Relaxed structures from a DFT study of the aqueous cleavage of the Zn-O bond of Zn(OH)(H2O)2-OSn(OH)3 (a cluster model of an oxide of In, Ga, Zn or Sn, such as IGZO or ITO) by HF; 3 further explicit waters

They can include metastable forms and fragments. Learned potentials proposed many of the starting structures.

The reactants' complex (1 F, 15 H, 10 O, 1 Sn and 1 Zn atoms, singlet), relaxed in B3LYP-D4 in a continuum of water:
28
pbc="F F F"
O 2.676 2.754 1.897
Sn 1.611 1.082 1.432
O 1.207 1.823 -0.412
O 0.177 1.395 2.842
O 0.413 -0.559 0.91
Zn -1.443 -0.245 0.306
O -1.215 1.069 -1.201
O -2.401 -1.832 -0.382
O 3.174 -0.125 1.797
F -0.964 -2.683 -2.18
O -2.152 0.68 1.943
O -0.981 -0.383 -3.416
O 1.341 -2.243 -0.993
H 3.192 2.623 2.708
H 1.574 2.713 -0.534
H 0.3 2.249 3.284
H -0.312 1.466 -1.03
H -1.831 -2.263 -1.136
H -2.57 -2.519 0.282
H 2.92 -1.057 1.697
H -1.149 0.583 -2.076
H -0.995 -1.299 -3.022
H -2.754 1.424 1.778
H -1.326 1.06 2.392
H -1.745 -0.344 -4.01
H 0.846 -1.155 0.241
H 0.499 -2.434 -1.487
H 1.909 -1.782 -1.629

The products' complex (1 F, 15 H, 10 O, 1 Sn and 1 Zn atoms, singlet), relaxed in B3LYP-D4 in a continuum of water:
28
pbc="F F F"
O -0.323 0.126 -1.964
Sn -1.725 0.768 -0.626
O -0.6 2.449 -0.193
O -1.862 0.466 1.381
O -2.536 -1.121 -0.748
Zn 0.762 -2.212 0.853
O 1.412 -1.576 -0.934
O 0.479 -0.591 2.018
O -3.304 1.663 -1.477
F 1.879 -3.498 1.654
O -1.092 -2.899 0.443
O 3.402 0.148 -0.467
O 1.655 1.634 1.014
H 0.254 0.862 -2.226
H -0.388 2.95 -0.996
H -1.816 1.317 1.847
H 2.216 -0.994 -0.822
H 1.031 0.186 1.732
H -0.457 -0.254 1.88
H -3.19 2.627 -1.485
H 0.729 -0.971 -1.358
H 2.839 0.793 0.029
H -1.586 -3.219 1.214
H -1.689 -2.208 -0.019
H 3.715 0.627 -1.249
H -2.618 -1.404 -1.673
H 1.968 2.327 1.615
H 0.845 2.005 0.556

An intermediate (1 F, 15 H, 10 O, 1 Sn and 1 Zn atoms, singlet), relaxed in B3LYP-D4 in a continuum of water:
28
pbc="F F F"
O 0.566 -0.368 2.151
Sn -0.774 0.457 0.557
O 0.072 2.278 0.991
O -1.893 1.128 -1.045
O 0.882 0.19 -0.784
Zn 0.669 -0.617 -2.599
O -1.232 -1.519 0.167
O -1 0.306 -3.299
O -2.211 0.708 1.979
F 2.115 -0.682 -3.787
O -0.042 -2.396 -1.93
O 2.489 -1.52 0.667
O 1.398 1.918 3.284
H 0.943 0.366 2.712
H -0.589 2.985 0.919
H -2.842 0.999 -0.892
H -0.561 -2.154 -1.083
H -1.442 0.687 -2.458
H -0.831 1.055 -3.893
H -2.794 -0.066 2.007
H -1.082 -2.076 0.946
H 2.025 -0.99 -0.023
H 0.894 2.256 2.493
H -0.664 -2.842 -2.527
H 1.337 -0.864 1.761
H 1.393 1.015 -0.818
H 0.879 2.19 4.056
H 2.295 -2.445 0.447
